Relaxed structures from a DFT study of one HF molecule in organosilicate glass (SiCOH) with one methyl group to three Si (modelled as Si30C10O55H30)

They can include metastable forms, forms that only their symmetry keeps from distorting, and reference structures, such as a clean host or a free molecule. Many lattices were held, and may come from another functional. Learned potentials proposed many of the starting structures, and made any amorphous part.

A cell of the film with one added HF (10 C, 1 F, 31 H, 55 O and 30 Si atoms), relaxed in r2SCAN+rVV10:
127
Lattice="12.0068 0.1741 -0.2064 0.1736 11.9403 -0.0098 -0.2065 -0.0116 12.2432" pbc="T T T"
H 2.688 0.531 0.006
O 8.785 1.894 0.042
C 11.277 0.543 0.088
O 6.721 3.526 0.237
O 8.747 8.583 0.241
H 11.798 1.489 0.266
O 8.936 11.194 0.309
Si 8.309 3.387 0.436
Si 3.122 5.017 0.463
H 12.026 11.681 0.547
O 6.601 10.127 0.583
Si 9.557 0.618 0.691
Si 5.155 9.511 0.94
Si 8.171 9.923 0.936
O 3.574 6.322 1.292
O 2.513 3.944 1.512
O 5.432 8.099 1.691
F 1.919 10.599 1.695
H 2.869 10.592 1.836
O 8.684 3.719 1.961
O 4.449 10.499 2.074
H 1.542 1.041 2.247
O 9.462 0.762 2.318
O 4.401 2.286 2.255
Si 4.568 6.933 2.394
O 8.383 9.806 2.539
O 6.85 1.233 2.698
Si 2.978 2.979 2.725
O 5.612 5.818 2.924
H 11.415 9.053 3.018
C 1.681 1.735 3.082
Si 5.415 1.629 3.331
H 0.72 2.215 3.287
H 11.305 4.137 3.321
Si 8.319 1.044 3.417
H 0.431 10.288 3.515
Si 8.884 3.869 3.56
H 10.501 5.68 3.602
O 3.702 7.534 3.618
Si 4.798 10.716 3.667
C 11.683 9.811 3.761
C 10.516 4.626 3.902
O 4.656 0.344 3.964
H 1.951 1.146 3.965
O 6.233 10.072 4.022
Si 7.852 10.196 4.014
H 10.796 10.416 3.967
O 3.331 3.838 4.09
O 8.709 2.38 4.223
O 7.688 4.754 4.169
Si 6.405 5.68 4.333
O 8.349 11.698 4.387
O 3.621 10.025 4.513
O 5.612 2.642 4.576
O 6.925 7.122 4.805
H 11.089 2.133 4.887
Si 3.351 8.46 4.893
H 11.792 0.517 5.038
H 10.788 4.586 4.96
Si 4.53 3.693 5.187
O 8.428 9.213 5.152
O 1.816 8.279 5.301
O 5.344 5.075 5.413
Si 0.316 8.873 5.503
C 11.223 1.29 5.564
H 10.237 0.883 5.801
O 11.42 7.769 5.754
Si 7.785 7.924 5.904
O 4.312 8.083 6.12
O 8.994 7.054 6.518
O 3.973 3.178 6.604
O 0.342 9.99 6.697
O 1.59 2.15 6.91
Si 10.564 7.057 6.912
O 3.694 0.554 7.095
O 11.031 5.512 7.11
O 6.772 8.354 7.076
Si 0.105 1.596 7.289
Si 3.125 2.058 7.393
Si 5.19 8.535 7.408
O 4.997 10.134 7.687
O 11.358 2.968 7.9
Si 0.86 10.629 8.086
Si 3.917 11.238 8.123
O 0.261 0.254 8.232
O 2.47 10.506 8.17
O 10.762 7.88 8.292
Si 11.195 4.498 8.374
H 4.633 6.421 8.406
C 4.66 7.448 8.786
H 8.032 9.278 8.803
O 3.238 2.32 8.988
H 5.335 4.27 8.966
H 3.646 7.705 9.111
O 9.876 4.662 9.317
O 0.229 9.788 9.316
H 6.927 3.647 9.411
O 0.48 4.803 9.457
Si 11.549 8.568 9.535
H 5.328 7.467 9.649
O 4.281 11.855 9.584
C 6.087 4.259 9.761
H 6.458 5.278 9.906
C 7.814 9.398 9.865
H 6.754 9.174 10.018
H 7.961 10.451 10.128
Si 3.644 1.349 10.253
O 0.67 7.344 10.265
O 8.793 6.771 10.564
Si 9.643 5.406 10.749
Si 0.527 5.795 10.749
O 10.466 8.838 10.696
H 1.391 0.599 10.859
Si 8.913 8.364 10.905
O 4.895 2.017 11.03
H 4.123 8.495 11.146
H 3.794 10.233 11.146
H 11.062 0.354 11.25
Si 5.395 3.544 11.307
O 11.122 5.777 11.334
C 2.212 1.113 11.369
H 1.836 2.08 11.72
O 8.87 4.428 11.737
O 1.756 5.432 11.687
C 3.81 9.336 11.769
O 4.139 4.413 11.86
H 2.792 9.127 12.113

A cell of the film with one added HF (10 C, 1 F, 31 H, 55 O and 30 Si atoms), relaxed in r2SCAN+rVV10:
127
Lattice="12.0068 0.1741 -0.2064 0.1736 11.9403 -0.0098 -0.2065 -0.0116 12.2432" pbc="T T T"
O 8.847 1.97 -0.084
C 11.157 0.312 0.005
H 2.742 0.455 0.066
O 8.723 8.672 0.102
H 2.71 9.346 0.067
O 8.653 11.298 0.162
H 11.801 1.159 0.26
O 6.703 3.489 0.277
O 6.435 9.982 0.333
Si 8.306 3.424 0.381
H 11.749 11.349 0.451
Si 9.44 0.603 0.568
Si 3.029 4.948 0.561
Si 7.992 9.954 0.765
Si 4.988 9.532 0.907
O 3.462 6.282 1.35
O 2.401 3.904 1.628
O 5.25 8.135 1.698
O 8.773 3.734 1.884
O 4.525 10.62 2.036
O 9.372 0.736 2.191
H 1.621 0.939 2.322
O 4.35 2.3 2.339
Si 4.472 6.929 2.421
O 8.195 9.861 2.37
O 6.795 1.269 2.723
Si 2.916 2.946 2.828
O 5.572 5.857 2.915
H 11.681 9.057 2.969
C 1.662 1.645 3.159
H 0.661 2.067 3.293
Si 8.292 1.028 3.352
Si 5.373 1.634 3.405
H 11.289 4.222 3.401
Si 8.871 3.857 3.502
H 10.414 5.733 3.643
H 0.577 10.357 3.58
Si 4.783 10.726 3.631
O 3.617 7.468 3.681
C 11.827 9.825 3.737
C 10.448 4.677 3.935
Si 7.808 10.179 3.908
H 10.887 10.372 3.855
O 4.641 0.336 4.033
O 7.589 4.655 4.044
H 1.918 1.085 4.064
O 8.757 2.35 4.137
O 6.199 10.058 4.059
O 3.259 3.803 4.191
Si 6.38 5.652 4.309
O 8.356 11.661 4.297
O 3.59 10.002 4.437
O 5.556 2.627 4.668
O 6.989 7.045 4.809
H 11.077 2.15 4.933
Si 3.371 8.465 4.925
O 8.486 9.149 4.947
H 10.653 4.633 5.006
H 11.771 0.524 5.063
Si 4.494 3.707 5.26
O 5.307 5.096 5.398
O 1.866 8.311 5.443
Si 0.36 8.899 5.528
C 11.214 1.298 5.599
O 11.45 7.788 5.716
H 10.224 0.898 5.838
Si 7.847 7.939 5.828
O 4.393 8.133 6.113
O 9.052 7.136 6.534
O 3.945 3.271 6.71
O 0.296 10.019 6.718
Si 10.621 7.085 6.895
O 1.57 2.199 6.967
O 6.861 8.494 6.97
O 3.703 0.644 7.112
O 11.067 5.527 7.086
Si 0.097 1.602 7.323
F 7.936 4.455 7.292
Si 5.293 8.646 7.362
Si 3.105 2.122 7.462
O 5.058 10.244 7.609
O 11.315 2.967 7.921
H 8.497 4.591 8.042
O 2.508 10.53 8.072
Si 0.896 10.642 8.083
Si 3.943 11.29 8.086
O 0.279 0.26 8.267
Si 11.191 4.51 8.347
O 10.885 7.879 8.281
H 4.935 6.57 8.539
H 8.249 9.351 8.626
C 4.832 7.625 8.812
O 3.188 2.318 9.07
H 5.137 4.354 9.101
H 3.781 7.8 9.069
O 9.812 4.721 9.234
O 0.355 9.768 9.338
H 6.723 3.665 9.406
O 0.445 4.784 9.474
Si 11.65 8.555 9.541
O 4.26 11.843 9.584
H 5.444 7.809 9.699
C 8.02 9.552 9.674
C 5.933 4.282 9.848
H 6.937 9.479 9.804
H 8.297 10.587 9.896
H 6.341 5.283 10.02
Si 3.619 1.31 10.3
O 0.73 7.307 10.31
O 8.786 6.86 10.442
Si 9.578 5.474 10.685
O 10.552 8.838 10.686
Si 0.502 5.763 10.776
Si 8.963 8.451 10.792
H 1.4 0.474 10.943
O 4.864 1.969 11.094
H 3.534 10.163 11.125
H 10.981 0.169 11.161
O 11.055 5.787 11.293
H 3.623 8.405 11.317
C 2.209 1.021 11.437
Si 5.327 3.505 11.395
O 8.743 4.519 11.641
H 1.804 1.973 11.797
O 1.672 5.322 11.752
C 3.499 9.35 11.854
O 4.061 4.316 12.006

A cell of the film with one added HF (10 C, 1 F, 31 H, 55 O and 30 Si atoms), relaxed in r2SCAN+rVV10:
127
Lattice="12.0068 0.1741 -0.2064 0.1736 11.9403 -0.0098 -0.2065 -0.0116 12.2432" pbc="T T T"
O 8.982 1.995 -0.087
H 2.707 0.49 0.009
C 11.301 12.068 0.008
O 8.811 8.738 0.081
H 2.673 9.578 0.122
O 8.536 11.364 0.166
H 11.85 0.893 0.314
O 6.765 3.395 0.275
O 6.426 9.866 0.31
Si 8.368 3.415 0.394
H 11.609 11.11 0.441
Si 9.439 0.578 0.566
Si 3.039 4.889 0.58
Si 7.982 9.958 0.739
Si 4.97 9.492 0.917
O 3.385 6.19 1.47
O 2.385 3.776 1.562
O 5.168 8.079 1.697
O 8.779 3.699 1.92
O 4.585 10.589 2.067
O 9.383 0.723 2.191
O 4.345 2.197 2.334
O 8.191 9.859 2.343
H 1.621 0.839 2.4
Si 4.457 6.862 2.459
O 6.803 1.215 2.742
Si 2.912 2.868 2.79
O 5.622 5.811 2.878
H 11.819 8.911 2.959
C 1.672 1.581 3.205
H 0.673 2.002 3.341
Si 8.307 0.987 3.36
Si 5.375 1.563 3.412
H 11.329 4.127 3.417
Si 8.907 3.814 3.527
H 0.666 10.239 3.575
H 10.487 5.655 3.656
C 11.919 9.696 3.716
Si 4.827 10.661 3.667
O 3.706 7.361 3.797
H 10.963 10.222 3.791
Si 7.849 10.136 3.897
C 10.502 4.601 3.955
O 4.671 0.272 4.08
H 1.951 1.059 4.127
O 3.272 3.806 4.104
O 7.651 4.649 4.097
O 6.245 10 4.088
O 8.75 2.311 4.163
Si 6.428 5.646 4.269
O 8.393 11.617 4.301
O 3.643 9.914 4.464
O 5.541 2.6 4.649
O 6.974 7.04 4.824
H 11.062 2.08 4.923
O 8.554 9.081 4.89
H 10.717 4.562 5.025
Si 3.437 8.394 5.009
H 11.791 0.472 5.073
Si 4.469 3.686 5.198
O 5.333 5.063 5.362
O 1.926 8.236 5.51
Si 0.411 8.814 5.542
C 11.214 1.239 5.598
O 11.495 7.712 5.739
H 10.234 0.817 5.836
Si 7.878 7.928 5.826
O 4.445 8.1 6.223
O 9.073 7.106 6.524
O 3.896 3.324 6.656
O 0.32 9.974 6.694
H 6.025 5.426 6.785
Si 10.634 7.033 6.916
O 6.93 8.603 6.934
O 1.531 2.223 6.962
O 3.684 0.708 7.059
O 11.044 5.471 7.122
Si 0.079 1.572 7.324
Si 3.072 2.17 7.434
F 6.652 5.746 7.431
Si 5.38 8.741 7.394
O 5.11 10.354 7.5
O 11.274 2.907 7.932
O 2.554 10.535 7.993
Si 0.94 10.607 8.046
Si 3.962 11.344 8.016
O 0.305 0.22 8.246
O 10.909 7.852 8.288
Si 11.164 4.451 8.387
H 8.361 9.307 8.594
H 5.201 6.856 8.923
O 3.195 2.373 9.036
C 4.956 7.918 8.976
H 3.877 8.019 9.144
H 5.124 4.461 9.195
O 9.849 4.661 9.322
O 0.449 9.712 9.306
H 6.739 3.783 9.407
O 0.467 4.706 9.469
Si 11.733 8.507 9.525
O 4.257 11.888 9.523
C 8.217 9.6 9.634
H 5.475 8.35 9.836
H 7.143 9.688 9.816
H 8.645 10.599 9.773
C 5.945 4.346 9.91
H 6.345 5.341 10.129
Si 3.61 1.345 10.256
O 0.81 7.236 10.254
O 8.868 6.876 10.47
Si 9.63 5.471 10.718
O 10.681 8.806 10.709
Si 0.552 5.704 10.754
Si 9.078 8.464 10.788
H 1.393 0.477 10.864
O 4.845 1.991 11.074
H 3.574 10.14 11.105
H 11.137 11.955 11.161
O 11.123 5.779 11.315
C 2.182 1.043 11.369
Si 5.367 3.497 11.423
H 3.41 8.407 11.428
H 1.753 1.991 11.711
O 8.775 4.579 11.726
O 1.744 5.272 11.716
C 3.441 9.396 11.894
O 4.149 4.328 12.106

A cell of the film with one added HF (10 C, 1 F, 31 H, 55 O and 30 Si atoms), relaxed in r2SCAN+rVV10:
127
Lattice="11.9281 0.253 0.5191 0.2599 12.0237 -0.0703 0.5195 -0.0606 11.5323" pbc="T T T"
Si 4.702 11.115 0.388
O 6.231 11.652 0.371
C 0.602 9.694 0.451
O 1.04 1.056 0.606
H 11.851 10.711 0.578
H 12.065 8.967 0.819
O 3.485 0.218 1.07
O 5.151 7.229 1.181
O 8.57 7.339 1.202
Si 9.112 5.816 1.29
O 4.594 9.781 1.282
O 4.242 3.049 1.354
O 12.007 3.742 1.37
Si 12.043 5.352 1.598
Si 8.175 8.831 1.629
H 6.944 4.755 1.728
Si 2.076 0.608 1.758
O 10.568 5.847 2.025
H 8.291 3.67 2.111
Si 5.23 8.548 2.111
C 7.947 4.708 2.166
O 1.16 5.477 2.228
Si 0.973 9.949 2.235
H 10.03 0.566 2.35
O 6.782 8.831 2.463
O 9.326 9.522 2.497
O 1.728 11.382 2.495
O 2.373 1.834 2.769
Si 3.642 2.857 2.85
O 1.931 8.765 2.771
H 8.396 0.49 2.999
C 9.446 0.275 3.226
H 7.877 4.991 3.222
H 6.181 11.451 3.251
O 3.134 4.259 3.446
O 4.417 8.284 3.466
Si 9.972 10.537 3.59
Si 1.858 5.246 3.682
O 11.563 10.207 3.673
O 4.802 2.269 3.782
H 4.498 11.241 3.769
Si 2.862 8.2 3.974
H 9.75 0.908 4.067
C 5.505 11.508 4.111
O 2.459 6.651 4.22
H 0.358 3.535 4.581
H 7.615 1.78 4.688
H 5.827 10.752 4.837
Si 5.261 1.177 4.911
C 0.687 4.53 4.901
O 9.321 10.211 5.032
H 5.409 6.448 5.086
H 6.23 4.9 5.333
H 4.463 4.974 5.322
H 2.708 10.255 5.295
C 6.918 1.7 5.527
H 11.724 5.407 5.545
C 2.747 9.183 5.519
H 0.365 0.483 5.613
C 5.366 5.502 5.636
H 1.166 4.424 5.881
H 6.886 2.682 6.007
F 8.738 5.795 6.04
O 4.135 1.224 6.117
H 11.703 8.698 6.148
H 1.879 8.929 6.133
H 3.643 9.006 6.121
H 7.342 0.993 6.248
H 10.345 7.642 6.558
Si 9.685 9.986 6.592
C 0.437 0.565 6.704
H 8.089 6.026 6.699
C 10.844 8.583 6.817
H 0.875 1.536 6.943
H 1.384 11.812 6.985
O 10.234 11.367 7.235
O 8.251 9.674 7.299
Si 5.4 5.775 7.435
Si 3.965 1.312 7.705
O 9.779 1.947 7.743
O 6.902 6.37 7.834
H 11.211 8.502 7.846
O 4.285 6.847 7.939
Si 10.711 0.609 7.977
O 5.858 10.454 8.034
O 2.831 2.409 8.074
O 5.201 4.393 8.286
O 3.732 11.916 8.256
O 5.372 1.761 8.393
O 7.566 3.281 8.406
Si 7.302 9.936 8.548
O 3.528 9.294 8.643
Si 9.107 2.981 8.785
O 9.942 4.365 8.812
Si 4.457 10.603 8.843
Si 6.043 3.146 8.905
O 1.957 4.669 9.007
Si 3.531 7.733 9.066
O 1.992 7.264 9.227
O 9.025 6.781 9.33
Si 7.436 6.99 9.254
O 7.049 8.546 9.34
Si 2.291 3.141 9.399
O 11.6 6.292 9.548
O 10.778 0.395 9.612
Si 1.168 5.937 9.639
O 7.942 10.987 9.603
Si 10.123 5.665 9.755
O 0.948 2.42 9.953
O 9.11 2.315 10.265
O 4.754 10.746 10.415
O 5.956 3.189 10.526
O 6.644 6.251 10.455
O 4.319 7.578 10.475
O 3.349 3.024 10.622
Si 10.005 1.102 10.853
O 1.098 5.777 11.243
Si 8.121 11.063 11.214
O 9.899 5.237 11.293
Si 5.278 6.562 11.289
Si 4.651 3.582 11.407
H 2.039 9.659 11.382
O 4.489 5.182 11.5
O 9.315 12.081 11.559
O 8.478 9.598 11.782
O 11.02 1.679 11.968
Si 12.491 2.336 12.016

A cell of the film with one added HF (10 C, 1 F, 31 H, 55 O and 30 Si atoms), relaxed in r2SCAN+rVV10:
127
Lattice="11.9281 0.253 0.5191 0.2599 12.0237 -0.0703 0.5195 -0.0606 11.5323" pbc="T T T"
C 0.602 9.723 0.436
Si 4.694 11.115 0.383
O 6.224 11.645 0.366
O 1.046 1.065 0.603
H 11.843 10.738 0.572
H 12.07 8.994 0.796
O 3.49 0.225 1.073
O 5.103 7.218 1.21
O 8.547 7.322 1.199
O 4.262 3.044 1.341
Si 9.081 5.803 1.255
O 4.583 9.779 1.272
O 11.951 3.729 1.373
H 6.961 4.638 1.583
Si 12.028 5.33 1.594
Si 8.162 8.826 1.62
Si 2.081 0.617 1.758
O 10.54 5.851 2.042
H 8.328 3.643 2.106
C 7.927 4.662 2.098
Si 5.211 8.552 2.116
Si 0.971 9.964 2.224
O 1.107 5.46 2.25
H 9.942 0.545 2.369
O 6.77 8.824 2.452
O 9.329 9.494 2.482
O 1.732 11.393 2.496
O 1.929 8.773 2.747
O 2.374 1.853 2.758
Si 3.65 2.869 2.833
H 8.323 0.421 3.047
H 7.751 4.973 3.133
H 6.169 11.461 3.241
C 9.381 0.232 3.252
O 3.146 4.284 3.399
H 10.56 6.709 3.442
O 4.407 8.318 3.482
Si 9.963 10.495 3.596
Si 1.864 5.249 3.685
O 11.563 10.228 3.657
O 4.798 2.284 3.781
H 4.486 11.25 3.758
Si 2.845 8.218 3.967
H 9.684 0.865 4.094
C 5.492 11.517 4.101
O 2.455 6.663 4.198
F 10.54 7.173 4.276
H 0.38 3.535 4.618
H 7.595 1.807 4.685
H 5.812 10.76 4.826
Si 5.248 1.183 4.907
C 0.753 4.512 4.945
O 9.332 10.136 5.036
H 5.435 6.478 5.098
H 6.258 4.929 5.342
H 4.493 4.996 5.301
H 2.71 10.269 5.289
C 6.903 1.709 5.527
C 2.707 9.196 5.51
H 0.368 0.462 5.604
C 5.388 5.525 5.635
H 11.824 5.418 5.656
H 1.291 4.365 5.888
H 6.856 2.683 6.02
O 4.119 1.227 6.11
H 1.811 8.97 6.095
H 3.577 8.988 6.14
H 7.337 0.997 6.237
H 11.692 8.654 6.236
Si 9.678 9.978 6.606
C 0.434 0.541 6.696
H 10.367 7.653 6.808
H 0.886 1.503 6.942
C 10.861 8.62 6.946
H 1.365 11.775 6.979
O 10.191 11.401 7.193
O 8.236 9.678 7.3
Si 5.408 5.783 7.44
Si 3.953 1.304 7.699
O 9.796 1.969 7.735
O 6.867 6.38 7.883
O 4.244 6.821 7.926
Si 10.7 0.61 7.958
H 11.257 8.664 7.966
O 5.848 10.449 8.038
O 2.82 2.401 8.076
O 3.718 11.906 8.243
O 5.192 4.378 8.262
O 5.361 1.749 8.388
O 7.562 3.255 8.395
O 3.522 9.283 8.641
Si 7.293 9.932 8.552
Si 9.104 2.985 8.78
O 9.919 4.383 8.793
Si 4.444 10.596 8.839
Si 6.034 3.138 8.886
O 1.96 4.668 9.017
Si 3.531 7.722 9.063
Si 7.429 6.994 9.267
O 1.989 7.266 9.26
Si 2.289 3.137 9.401
O 9.025 6.798 9.358
O 7.052 8.555 9.366
O 11.605 6.289 9.528
O 10.758 0.381 9.592
Si 1.164 5.934 9.638
O 7.935 10.994 9.597
Si 10.123 5.677 9.737
O 0.939 2.426 9.955
O 9.127 2.325 10.262
O 4.732 10.755 10.412
O 5.956 3.186 10.509
O 6.678 6.268 10.513
O 4.339 7.572 10.462
O 3.345 3.016 10.625
Si 9.999 1.09 10.84
O 1.062 5.763 11.245
Si 8.112 11.058 11.206
O 9.942 5.229 11.282
Si 5.283 6.561 11.298
Si 4.656 3.578 11.394
H 2.036 9.699 11.364
O 4.489 5.178 11.484
O 9.302 12.08 11.551
O 8.475 9.593 11.775
O 11.021 1.643 11.96
Si 12.479 2.321 12.011

A cell of the film with one added HF (10 C, 1 F, 31 H, 55 O and 30 Si atoms), relaxed in r2SCAN+rVV10:
127
Lattice="11.9281 0.253 0.5191 0.2599 12.0237 -0.0703 0.5195 -0.0606 11.5323" pbc="T T T"
Si 4.692 11.118 0.386
O 6.224 11.649 0.383
C 0.615 9.726 0.467
O 1.022 1.063 0.628
H 11.861 10.742 0.595
H 12.083 8.997 0.831
O 3.471 0.217 1.069
O 5.117 7.223 1.2
O 8.534 7.325 1.167
O 4.304 3.022 1.334
Si 9.077 5.802 1.264
O 4.579 9.778 1.268
O 12.006 3.755 1.389
H 6.909 4.721 1.637
Si 12.01 5.363 1.628
Si 8.176 8.82 1.621
Si 2.075 0.624 1.771
O 10.519 5.835 2.027
H 8.255 3.649 2.066
C 7.898 4.684 2.106
Si 5.22 8.554 2.108
H 9.966 0.482 2.26
O 1.095 5.5 2.282
Si 0.976 9.975 2.255
O 6.776 8.838 2.442
O 9.34 9.443 2.526
O 1.728 11.408 2.527
O 2.396 1.863 2.758
Si 3.674 2.877 2.824
O 1.934 8.79 2.788
H 8.34 0.412 2.924
C 9.394 0.226 3.153
H 7.786 4.959 3.16
H 6.097 11.447 3.226
O 3.173 4.307 3.353
O 4.423 8.316 3.478
Si 9.961 10.517 3.58
Si 1.888 5.254 3.684
O 11.559 10.222 3.682
H 4.406 11.276 3.734
O 4.809 2.301 3.795
H 9.699 0.912 3.951
Si 2.87 8.219 3.985
C 5.417 11.514 4.083
O 2.477 6.666 4.216
H 0.426 3.525 4.632
H 7.618 1.639 4.717
H 5.715 10.743 4.803
Si 5.225 1.171 4.905
C 0.824 4.488 4.966
O 9.319 10.216 5.036
H 5.443 6.458 5.077
F 10.028 2.798 5.252
H 4.499 4.981 5.303
H 2.704 10.263 5.317
H 6.264 4.912 5.351
C 6.897 1.617 5.538
C 2.747 9.19 5.536
H 0.351 0.546 5.599
C 5.393 5.516 5.631
H 11.899 5.381 5.733
H 1.399 4.322 5.886
H 6.907 2.61 5.996
O 4.096 1.237 6.108
H 1.878 8.929 6.145
H 3.64 9.012 6.14
H 9.908 2.53 6.16
H 11.692 8.706 6.154
H 7.258 0.9 6.284
H 10.343 7.673 6.641
Si 9.678 10.013 6.597
C 0.443 0.592 6.69
C 10.849 8.622 6.847
H 1.39 11.824 6.938
H 0.889 1.553 6.954
O 10.225 11.408 7.224
O 8.252 9.705 7.311
Si 5.407 5.796 7.432
Si 3.946 1.314 7.699
O 9.805 1.992 7.72
O 6.862 6.406 7.872
O 4.237 6.831 7.912
H 11.238 8.575 7.87
Si 10.73 0.621 7.978
O 5.855 10.455 8.037
O 2.819 2.412 8.088
O 3.722 11.912 8.245
O 5.197 4.394 8.263
O 5.362 1.76 8.371
O 7.563 3.264 8.365
O 3.529 9.289 8.648
Si 7.3 9.948 8.562
Si 9.096 3.016 8.782
O 9.926 4.398 8.779
Si 4.451 10.602 8.84
Si 6.035 3.147 8.871
O 1.97 4.678 9.055
Si 3.531 7.723 9.062
O 9.035 6.809 9.329
Si 7.437 7.005 9.259
O 1.989 7.274 9.265
Si 2.3 3.144 9.422
O 7.069 8.569 9.371
O 10.773 0.43 9.606
O 11.609 6.29 9.553
O 7.934 11.012 9.61
Si 10.122 5.687 9.746
Si 1.168 5.945 9.672
O 0.954 2.428 9.975
O 9.114 2.341 10.247
O 4.75 10.761 10.409
O 5.979 3.185 10.495
O 6.691 6.27 10.5
O 4.348 7.56 10.453
O 3.371 3.004 10.631
Si 10 1.131 10.855
Si 8.117 11.079 11.22
O 9.894 5.223 11.272
O 1.071 5.796 11.277
Si 5.298 6.555 11.293
Si 4.685 3.569 11.395
H 2.053 9.697 11.4
O 4.517 5.167 11.491
O 9.3 12.117 11.548
O 8.515 9.628 11.795
O 11.01 1.706 11.969
Si 12.486 2.351 12.037

A cell of the film with one added HF (10 C, 1 F, 31 H, 55 O and 30 Si atoms), relaxed in r2SCAN+rVV10:
127
Lattice="11.9281 0.253 0.5191 0.2599 12.0237 -0.0703 0.5195 -0.0606 11.5323" pbc="T T T"
Si 4.689 11.105 0.384
O 6.225 11.618 0.384
C 0.602 9.698 0.459
O 1.063 1.048 0.566
H 11.845 10.712 0.587
H 12.069 8.968 0.834
O 3.492 0.208 1.097
O 5.106 7.205 1.202
O 8.569 7.329 1.152
O 4.558 9.757 1.25
O 4.252 3.039 1.314
O 11.98 3.713 1.347
Si 9.096 5.802 1.267
H 6.933 4.711 1.601
Si 12.021 5.321 1.592
Si 8.18 8.818 1.583
Si 2.073 0.619 1.747
O 10.545 5.816 2.02
C 7.895 4.718 2.122
Si 5.221 8.545 2.093
H 8.262 3.687 2.166
O 1.134 5.437 2.23
Si 0.981 9.963 2.239
O 6.777 8.856 2.394
H 9.908 0.557 2.479
O 9.336 9.489 2.472
O 1.7 11.413 2.5
O 2.358 1.865 2.737
Si 3.65 2.861 2.81
O 1.953 8.797 2.779
H 7.729 5.075 3.144
H 8.295 0.38 3.166
H 6.206 11.438 3.248
C 9.357 0.206 3.357
O 3.17 4.274 3.402
O 4.437 8.314 3.473
Si 9.972 10.459 3.602
O 4.796 2.247 3.74
Si 1.884 5.239 3.662
O 11.568 10.198 3.68
H 4.529 11.217 3.771
Si 2.883 8.207 3.972
C 5.533 11.5 4.11
H 9.657 0.813 4.219
O 2.47 6.656 4.178
H 0.425 3.517 4.613
F 8.341 7.465 4.606
H 7.575 1.908 4.661
H 8.59 8.372 4.732
H 5.858 10.756 4.846
Si 5.258 1.179 4.888
C 0.762 4.513 4.922
O 9.335 9.946 5.024
H 5.5 6.523 5.091
H 4.542 5.039 5.253
H 6.311 4.978 5.337
H 2.757 10.237 5.332
C 6.897 1.758 5.505
C 2.769 9.16 5.535
H 0.398 0.498 5.601
H 11.804 5.391 5.596
C 5.428 5.564 5.615
H 1.276 4.409 5.885
H 6.807 2.721 6.014
O 4.124 1.217 6.086
H 1.893 8.915 6.141
H 3.657 8.95 6.139
H 7.37 1.058 6.203
H 11.743 8.705 6.334
Si 9.688 9.975 6.628
C 0.44 0.543 6.696
H 10.409 7.667 6.854
H 0.906 1.489 6.98
C 10.885 8.641 7.011
H 1.35 11.756 6.972
O 10.188 11.446 7.073
O 8.242 9.704 7.308
Si 5.422 5.807 7.421
Si 3.958 1.312 7.676
O 9.8 1.991 7.706
Si 10.69 0.627 7.919
O 6.872 6.41 7.879
O 4.248 6.838 7.91
O 2.825 2.413 8.043
H 11.247 8.676 8.043
O 5.844 10.444 8.032
O 5.203 4.397 8.238
O 3.723 11.917 8.229
O 5.367 1.764 8.356
O 7.569 3.267 8.379
O 3.515 9.294 8.647
Si 7.287 9.945 8.561
Si 9.114 3.008 8.759
O 9.927 4.404 8.774
Si 4.439 10.607 8.834
Si 6.039 3.153 8.862
O 1.95 4.67 8.996
Si 3.533 7.726 9.056
O 9.034 6.814 9.35
Si 7.438 7.005 9.267
O 1.993 7.265 9.254
Si 2.289 3.141 9.372
O 7.067 8.57 9.376
O 10.708 0.351 9.546
O 11.602 6.3 9.545
Si 1.166 5.934 9.643
O 7.923 11.021 9.594
Si 10.12 5.682 9.748
O 0.947 2.411 9.921
O 9.149 2.34 10.237
O 4.734 10.78 10.404
O 5.956 3.189 10.485
O 6.685 6.272 10.504
O 4.349 7.577 10.45
O 3.348 3.015 10.593
Si 9.998 1.091 10.813
O 1.086 5.754 11.245
Si 8.116 11.069 11.204
O 9.907 5.214 11.276
Si 5.287 6.557 11.285
Si 4.654 3.578 11.369
H 2.035 9.664 11.384
Si 0.567 2.06 11.464
O 4.488 5.177 11.462
O 9.288 12.112 11.546
O 8.527 9.61 11.747
O 11.043 1.615 11.925
